Relaxed structures from a DFT study of the ligand transfer F* + BBr3 → Br* + BFBr2, which hands Br to a top Zn atom (originally bonded to 4 F and 1 O) on fluorinated wurtzite ZnO(10-10), with 11.9 F per nm²

They can include metastable forms and reference structures, such as a clean host or a free molecule. Learned potentials proposed many of the starting structures, and made any amorphous part.

A slab (BBr3F32O48Zn64), relaxed in r2SCAN+rVV10 with the first 72 atoms held:
148
Lattice="12.232 0 0 -5.4269 10.9622 0 0 0 30" pbc="T T F"
F 7.604 2.604 6
F 3.189 5.344 6
F -1.225 8.085 6
F 6.592 10.825 6
F 5.708 0.108 6.566
F 1.293 2.848 6.566
F 9.11 5.589 6.566
F 4.696 8.329 6.566
Zn 0.763 1.065 7.164
Zn 8.58 3.806 7.164
Zn 4.166 6.546 7.164
Zn -0.249 9.287 7.164
Zn 6.806 1.475 7.353
Zn 2.391 4.216 7.353
Zn -2.023 6.957 7.353
Zn 5.794 9.697 7.353
O 2.419 0.333 7.753
O 10.237 3.073 7.753
O 5.822 5.814 7.753
O 1.407 8.554 7.753
F 8.484 0.379 7.923
F 4.069 3.119 7.923
F -0.345 5.86 7.923
F 7.472 8.6 7.923
O 11.643 0.29 8.563
Zn 10.093 1.431 8.645
O 7.228 3.031 8.563
Zn 5.678 4.171 8.645
O 2.813 5.771 8.563
Zn 1.264 6.912 8.645
O -1.601 8.512 8.563
Zn -3.151 9.652 8.645
Zn 3.641 1.34 8.679
Zn -0.774 4.081 8.679
Zn 7.043 6.822 8.679
Zn 2.629 9.562 8.679
F 5.519 0.695 8.988
F 1.105 3.436 8.988
F 8.922 6.176 8.988
F 4.507 8.917 8.988
Zn 12.2 0.006 10.413
Zn 7.785 2.747 10.413
Zn 3.371 5.487 10.413
Zn -1.044 8.228 10.413
O 9.46 1.704 10.505
O 5.045 4.444 10.505
O 0.63 7.185 10.505
O -3.784 9.925 10.505
O 3.331 1.725 10.573
O -1.083 4.466 10.573
O 6.734 7.206 10.573
O 2.319 9.947 10.573
Zn 6.114 0.017 10.766
Zn 1.699 2.757 10.766
Zn -2.716 5.498 10.766
Zn 5.102 8.238 10.766
Zn 9.171 0.023 11.44
Zn 10.832 2.724 11.447
Zn 4.756 2.763 11.44
Zn 0.342 5.504 11.44
Zn 6.417 5.465 11.447
Zn -4.073 8.244 11.44
Zn 2.002 8.205 11.447
Zn -2.412 10.946 11.447
O 0.27 1.677 11.48
O 6.446 1.766 11.519
O 8.087 4.417 11.48
O 2.031 4.507 11.519
O -2.384 7.247 11.519
O 3.673 7.158 11.48
O -0.742 9.898 11.48
O 5.433 9.988 11.519
O 2.486 0.281 13.348
O 8.659 0.4 13.294
Zn 0.807 1.319 13.343
O 10.3 3.049 13.34
O 4.239 3.133 13.307
Zn 8.602 4.062 13.344
O 5.874 5.771 13.34
O -0.138 5.893 13.322
Zn 4.187 6.795 13.345
O 7.673 8.612 13.312
Zn 6.977 1.41 13.379
Zn 2.561 4.155 13.38
Zn -1.835 6.89 13.379
O 1.466 8.5 13.354
Zn -0.211 9.548 13.352
Zn 5.995 9.627 13.365
Zn -0.495 4.133 14.036
Zn 7.312 6.856 14.033
Zn 2.916 9.594 14.004
Zn 3.912 1.38 14.054
O 5.545 0.341 14.211
O 1.124 3.076 14.206
O 8.945 5.819 14.183
O 4.549 8.559 14.177
O 11.668 0.337 14.317
O 7.247 3.078 14.334
O 2.827 5.824 14.341
Zn 9.996 1.373 14.396
Zn 5.567 4.111 14.432
O -1.523 8.532 14.373
Zn -3.207 9.567 14.433
Zn 1.162 6.868 14.496
F 3.311 2.06 15.828
F -1.099 4.928 15.777
F 6.715 7.515 15.816
F 2.303 10.269 15.758
Zn 1.424 2.697 16.103
Zn 9.21 5.446 16.087
Zn 4.843 8.178 16.065
Zn 0.436 10.924 16.112
Zn 0.077 0.033 16.155
O 9.429 1.665 16.239
Zn 7.884 2.815 16.192
Zn 3.434 5.537 16.202
O 4.984 4.399 16.274
Zn -0.926 8.27 16.262
O -3.808 9.866 16.262
O 0.67 7.15 16.431
F 1.755 4.519 16.803
F -2.631 7.257 16.771
F 5.243 9.957 16.843
F 6.272 1.747 16.877
O 7.986 4.478 17.041
O 3.619 7.212 17.029
O -0.813 9.963 17.048
O 0.263 1.656 17.069
Zn 8.997 0.112 17.395
Zn 4.598 2.831 17.477
Zn 0.032 5.546 17.462
Zn 7.977 8.324 17.467
Zn 10.808 2.306 17.652
Zn 6.337 5.195 17.659
Zn 2.021 7.983 17.715
Zn -2.472 10.667 17.657
F -1.078 4.104 18.143
F 2.338 9.869 18.171
F 3.481 1.484 18.263
F 6.859 6.979 18.259
F 9.853 1.107 18.813
F 5.4 3.965 18.826
F -3.413 9.426 18.817
F 1.159 5.113 19.367
Br -0.933 6.983 19.37
Br 2.222 7.562 20.163
B 0.777 6.094 20.262
Br 0.434 5.498 22.07

A slab (BBr3F32O48Zn64), relaxed in r2SCAN+rVV10 with the first 72 atoms held:
148
Lattice="12.232 0 0 -5.4269 10.9622 0 0 0 30" pbc="T T F"
F 7.604 2.604 6
F 3.189 5.344 6
F -1.225 8.085 6
F 6.592 10.825 6
F 5.708 0.108 6.566
F 1.293 2.848 6.566
F 9.11 5.589 6.566
F 4.696 8.329 6.566
Zn 0.763 1.065 7.164
Zn 8.58 3.806 7.164
Zn 4.166 6.546 7.164
Zn -0.249 9.287 7.164
Zn 6.806 1.475 7.353
Zn 2.391 4.216 7.353
Zn -2.023 6.957 7.353
Zn 5.794 9.697 7.353
O 2.419 0.333 7.753
O 10.237 3.073 7.753
O 5.822 5.814 7.753
O 1.407 8.554 7.753
F 8.484 0.379 7.923
F 4.069 3.119 7.923
F -0.345 5.86 7.923
F 7.472 8.6 7.923
O 11.643 0.29 8.563
Zn 10.093 1.431 8.645
O 7.228 3.031 8.563
Zn 5.678 4.171 8.645
O 2.813 5.771 8.563
Zn 1.264 6.912 8.645
O -1.601 8.512 8.563
Zn -3.151 9.652 8.645
Zn 3.641 1.34 8.679
Zn -0.774 4.081 8.679
Zn 7.043 6.822 8.679
Zn 2.629 9.562 8.679
F 5.519 0.695 8.988
F 1.105 3.436 8.988
F 8.922 6.176 8.988
F 4.507 8.917 8.988
Zn 12.2 0.006 10.413
Zn 7.785 2.747 10.413
Zn 3.371 5.487 10.413
Zn -1.044 8.228 10.413
O 9.46 1.704 10.505
O 5.045 4.444 10.505
O 0.63 7.185 10.505
O -3.784 9.925 10.505
O 3.331 1.725 10.573
O -1.083 4.466 10.573
O 6.734 7.206 10.573
O 2.319 9.947 10.573
Zn 6.114 0.017 10.766
Zn 1.699 2.757 10.766
Zn -2.716 5.498 10.766
Zn 5.102 8.238 10.766
Zn 9.171 0.023 11.44
Zn 10.832 2.724 11.447
Zn 4.756 2.763 11.44
Zn 0.342 5.504 11.44
Zn 6.417 5.465 11.447
Zn -4.073 8.244 11.44
Zn 2.002 8.205 11.447
Zn -2.412 10.946 11.447
O 0.27 1.677 11.48
O 6.446 1.766 11.519
O 8.087 4.417 11.48
O 2.031 4.507 11.519
O -2.384 7.247 11.519
O 3.673 7.158 11.48
O -0.742 9.898 11.48
O 5.433 9.988 11.519
O 8.656 0.389 13.313
Zn 0.798 1.305 13.346
O 4.251 3.113 13.339
Zn 8.636 4.016 13.319
O 5.88 5.781 13.321
O -0.146 5.856 13.313
Zn 4.217 6.84 13.34
O 1.459 8.533 13.336
O 7.649 8.61 13.312
Zn -0.221 9.574 13.349
O 2.493 0.286 13.377
Zn 6.964 1.395 13.384
O 10.332 3.013 13.351
Zn 2.588 4.169 13.371
Zn -1.811 6.895 13.364
Zn 5.969 9.628 13.376
Zn -0.426 4.077 14.026
Zn 7.347 6.834 13.994
Zn 3.873 1.402 14.149
O 8.973 5.793 14.115
Zn 2.883 9.608 14.077
O 5.517 0.355 14.236
O 1.207 3.035 14.209
O 4.532 8.581 14.227
O 11.687 0.316 14.347
O 7.264 3.071 14.322
O 2.856 5.851 14.292
O -1.582 8.575 14.312
Zn 10.008 1.347 14.432
Zn 5.603 4.124 14.402
Zn 1.171 6.865 14.425
Zn -3.267 9.584 14.455
F -1.042 4.743 15.79
F 6.687 7.394 15.793
F 2.23 10.256 15.847
Zn 9.31 5.345 15.97
F 3.385 1.989 16.089
Zn 1.474 2.733 16.143
Zn 3.482 5.593 16.149
Zn 4.84 8.19 16.117
Zn 0.356 10.947 16.138
Zn 0.085 0.052 16.218
Zn 7.875 2.774 16.183
O 5.064 4.5 16.241
Zn -0.968 8.314 16.168
O 9.411 1.622 16.27
O 0.585 7.207 16.257
O -3.885 9.763 16.328
F 1.715 4.643 16.544
F -2.551 7.14 16.657
F 6.222 1.774 16.829
F 5.263 9.953 16.9
O 0.165 1.755 16.974
O 8.122 4.437 17.013
O 3.594 7.224 17.054
O -0.882 9.962 17.079
Zn 0.135 5.623 17.429
Zn 7.951 8.087 17.35
Zn 9.018 0.088 17.49
Zn 4.682 3.013 17.493
Zn 10.764 2.464 17.638
Zn 6.481 5.197 17.595
Zn 1.941 7.942 17.646
Zn -2.559 10.271 17.847
F -0.933 4.243 18.238
F 6.689 6.973 18.261
F 2.475 9.713 18.282
F 9.878 1.208 18.82
F 5.873 3.824 18.788
F 1.018 6.671 18.793
F -3.12 8.633 18.759
F 4.432 1.394 18.988
Br 2.76 3.63 19.066
Br 1.868 0.518 19.683
B 3.461 1.84 19.886
Br 4.038 2.019 21.718

A slab (BBr3F32O48Zn64), relaxed in r2SCAN+rVV10 with the first 72 atoms held:
148
Lattice="12.232 0 0 -5.4269 10.9622 0 0 0 30" pbc="T T F"
F 7.604 2.604 6
F 3.189 5.344 6
F -1.225 8.085 6
F 6.592 10.825 6
F 5.708 0.108 6.566
F 1.293 2.848 6.566
F 9.11 5.589 6.566
F 4.696 8.329 6.566
Zn 0.763 1.065 7.164
Zn 8.58 3.806 7.164
Zn 4.166 6.546 7.164
Zn -0.249 9.287 7.164
Zn 6.806 1.475 7.353
Zn 2.391 4.216 7.353
Zn -2.023 6.957 7.353
Zn 5.794 9.697 7.353
O 2.419 0.333 7.753
O 10.237 3.073 7.753
O 5.822 5.814 7.753
O 1.407 8.554 7.753
F 8.484 0.379 7.923
F 4.069 3.119 7.923
F -0.345 5.86 7.923
F 7.472 8.6 7.923
O 11.643 0.29 8.563
Zn 10.093 1.431 8.645
O 7.228 3.031 8.563
Zn 5.678 4.171 8.645
O 2.813 5.771 8.563
Zn 1.264 6.912 8.645
O -1.601 8.512 8.563
Zn -3.151 9.652 8.645
Zn 3.641 1.34 8.679
Zn -0.774 4.081 8.679
Zn 7.043 6.822 8.679
Zn 2.629 9.562 8.679
F 5.519 0.695 8.988
F 1.105 3.436 8.988
F 8.922 6.176 8.988
F 4.507 8.917 8.988
Zn 12.2 0.006 10.413
Zn 7.785 2.747 10.413
Zn 3.371 5.487 10.413
Zn -1.044 8.228 10.413
O 9.46 1.704 10.505
O 5.045 4.444 10.505
O 0.63 7.185 10.505
O -3.784 9.925 10.505
O 3.331 1.725 10.573
O -1.083 4.466 10.573
O 6.734 7.206 10.573
O 2.319 9.947 10.573
Zn 6.114 0.017 10.766
Zn 1.699 2.757 10.766
Zn -2.716 5.498 10.766
Zn 5.102 8.238 10.766
Zn 9.171 0.023 11.44
Zn 10.832 2.724 11.447
Zn 4.756 2.763 11.44
Zn 0.342 5.504 11.44
Zn 6.417 5.465 11.447
Zn -4.073 8.244 11.44
Zn 2.002 8.205 11.447
Zn -2.412 10.946 11.447
O 0.27 1.677 11.48
O 6.446 1.766 11.519
O 8.087 4.417 11.48
O 2.031 4.507 11.519
O -2.384 7.247 11.519
O 3.673 7.158 11.48
O -0.742 9.898 11.48
O 5.433 9.988 11.519
O 2.481 0.288 13.343
O 8.663 0.391 13.306
Zn 0.798 1.321 13.344
O 10.301 3.039 13.344
O 4.245 3.129 13.308
Zn 8.612 4.063 13.347
O 5.88 5.773 13.342
O -0.155 5.876 13.313
Zn 4.194 6.807 13.348
O 1.47 8.51 13.348
O 7.661 8.612 13.305
Zn -0.21 9.549 13.347
Zn 6.986 1.411 13.377
Zn 2.568 4.151 13.375
Zn -1.836 6.892 13.377
Zn 5.982 9.629 13.371
Zn 3.914 1.375 14.046
Zn 7.328 6.85 14.029
Zn 2.905 9.598 14.047
Zn -0.499 4.125 14.051
O 5.551 0.342 14.209
O 1.132 3.076 14.205
O 8.961 5.814 14.204
O 4.542 8.564 14.197
O 11.671 0.335 14.331
O 7.258 3.077 14.34
O 2.836 5.818 14.332
O -1.55 8.552 14.344
Zn 9.995 1.37 14.416
Zn 5.578 4.108 14.425
Zn -3.233 9.579 14.424
Zn 1.161 6.856 14.454
F 3.314 2.021 15.833
F -1.076 4.842 15.829
F 6.74 7.543 15.796
F 2.298 10.27 15.822
Zn 1.433 2.687 16.094
Zn 9.258 5.448 16.107
Zn 4.864 8.183 16.089
Zn 0.422 10.934 16.108
Zn 0.074 0.05 16.179
Zn 7.89 2.817 16.201
Zn 3.459 5.536 16.186
Zn -0.918 8.283 16.209
O 9.432 1.663 16.264
O 5.002 4.386 16.27
O 0.624 7.132 16.33
O -3.807 9.871 16.268
F 1.838 4.469 16.848
F -2.59 7.26 16.807
F 6.279 1.743 16.887
F 5.265 9.961 16.867
O 3.633 7.202 17.024
O -0.813 9.953 17.048
O 0.238 1.691 17.069
O 8.017 4.482 17.055
Zn 9.019 0.101 17.451
Zn 4.602 2.83 17.478
Zn 0.17 5.548 17.501
Zn 7.985 8.305 17.46
Zn 6.352 5.188 17.65
Zn -2.469 10.678 17.632
Zn 10.801 2.39 17.656
Zn 2.013 7.924 17.698
F -0.992 4.177 18.234
F 6.78 7.007 18.214
F 3.491 1.481 18.271
F 2.493 9.731 18.256
F 9.847 1.182 18.824
F 5.436 3.946 18.822
F -3.504 9.499 18.824
Br 1.091 6.602 19.477
F -1.219 9.032 20.037
Br -2.705 6.658 20.061
B -2.266 8.462 20.585
Br -3.14 9.29 22.054

A slab (BrF31O48Zn64), relaxed in r2SCAN+rVV10 with the first 72 atoms held:
144
Lattice="12.232 0 0 -5.4269 10.9622 0 0 0 30" pbc="T T F"
F 7.604 2.604 6
F 3.189 5.344 6
F -1.225 8.085 6
F 6.592 10.825 6
F 5.708 0.108 6.566
F 1.293 2.848 6.566
F 9.11 5.589 6.566
F 4.696 8.329 6.566
Zn 0.763 1.065 7.164
Zn 8.58 3.806 7.164
Zn 4.166 6.546 7.164
Zn -0.249 9.287 7.164
Zn 6.806 1.475 7.353
Zn 2.391 4.216 7.353
Zn -2.023 6.957 7.353
Zn 5.794 9.697 7.353
O 2.419 0.333 7.753
O 10.237 3.073 7.753
O 5.822 5.814 7.753
O 1.407 8.554 7.753
F 8.484 0.379 7.923
F 4.069 3.119 7.923
F -0.345 5.86 7.923
F 7.472 8.6 7.923
O 11.643 0.29 8.563
Zn 10.093 1.431 8.645
O 7.228 3.031 8.563
Zn 5.678 4.171 8.645
O 2.813 5.771 8.563
Zn 1.264 6.912 8.645
O -1.601 8.512 8.563
Zn -3.151 9.652 8.645
Zn 3.641 1.34 8.679
Zn -0.774 4.081 8.679
Zn 7.043 6.822 8.679
Zn 2.629 9.562 8.679
F 5.519 0.695 8.988
F 1.105 3.436 8.988
F 8.922 6.176 8.988
F 4.507 8.917 8.988
Zn 12.2 0.006 10.413
Zn 7.785 2.747 10.413
Zn 3.371 5.487 10.413
Zn -1.044 8.228 10.413
O 9.46 1.704 10.505
O 5.045 4.444 10.505
O 0.63 7.185 10.505
O -3.784 9.925 10.505
O 3.331 1.725 10.573
O -1.083 4.466 10.573
O 6.734 7.206 10.573
O 2.319 9.947 10.573
Zn 6.114 0.017 10.766
Zn 1.699 2.757 10.766
Zn -2.716 5.498 10.766
Zn 5.102 8.238 10.766
Zn 9.171 0.023 11.44
Zn 10.832 2.724 11.447
Zn 4.756 2.763 11.44
Zn 0.342 5.504 11.44
Zn 6.417 5.465 11.447
Zn -4.073 8.244 11.44
Zn 2.002 8.205 11.447
Zn -2.412 10.946 11.447
O 0.27 1.677 11.48
O 6.446 1.766 11.519
O 8.087 4.417 11.48
O 2.031 4.507 11.519
O -2.384 7.247 11.519
O 3.673 7.158 11.48
O -0.742 9.898 11.48
O 5.433 9.988 11.519
O 2.482 0.291 13.344
O 8.663 0.39 13.306
Zn 0.799 1.325 13.346
O 10.298 3.038 13.343
O 4.249 3.131 13.307
Zn 8.61 4.068 13.348
O 5.883 5.775 13.341
O -0.161 5.874 13.306
Zn 4.198 6.806 13.347
O 1.469 8.515 13.34
O 7.657 8.61 13.31
Zn -0.215 9.548 13.349
Zn 6.986 1.411 13.375
Zn 2.571 4.151 13.376
Zn -1.841 6.891 13.377
Zn 5.978 9.627 13.374
Zn 3.914 1.379 14.049
Zn -0.498 4.122 14.044
Zn 2.904 9.597 14.045
Zn 7.317 6.858 14.05
O 5.55 0.342 14.208
O 1.134 3.081 14.21
O 8.954 5.821 14.209
O 4.541 8.56 14.208
O 11.677 0.333 14.332
O 7.256 3.077 14.335
O 2.844 5.816 14.336
O -1.556 8.549 14.348
Zn 10 1.366 14.414
Zn 5.577 4.112 14.427
Zn 1.167 6.854 14.427
Zn -3.235 9.582 14.425
F 3.319 2.057 15.828
F -1.082 4.832 15.82
F 6.716 7.519 15.831
F 2.299 10.255 15.823
Zn 1.435 2.704 16.104
Zn 9.252 5.448 16.107
Zn 4.838 8.183 16.104
Zn 0.426 10.931 16.104
Zn 0.087 0.046 16.181
Zn 7.895 2.803 16.189
Zn 3.46 5.546 16.197
Zn -0.919 8.274 16.211
O 9.437 1.653 16.261
O 5.008 4.404 16.272
O 0.632 7.13 16.286
O -3.8 9.862 16.27
F 6.276 1.744 16.877
F 1.833 4.487 16.884
F -2.547 7.217 16.884
F 5.272 9.957 16.873
O 0.238 1.694 17.06
O 8.028 4.46 17.05
O 3.61 7.206 17.059
O -0.789 9.941 17.056
Zn 9.032 0.102 17.456
Zn 4.606 2.837 17.469
Zn 0.146 5.567 17.468
Zn 8.015 8.31 17.475
Zn 10.803 2.395 17.654
Zn 6.374 5.178 17.658
Zn 1.976 7.945 17.686
Zn -2.445 10.65 17.664
F -0.973 4.176 18.229
F 3.506 1.474 18.257
F 6.901 6.959 18.262
F 2.506 9.741 18.261
F 9.85 1.195 18.827
F 5.422 3.958 18.822
F -3.399 9.429 18.826
Br 0.739 6.851 19.435
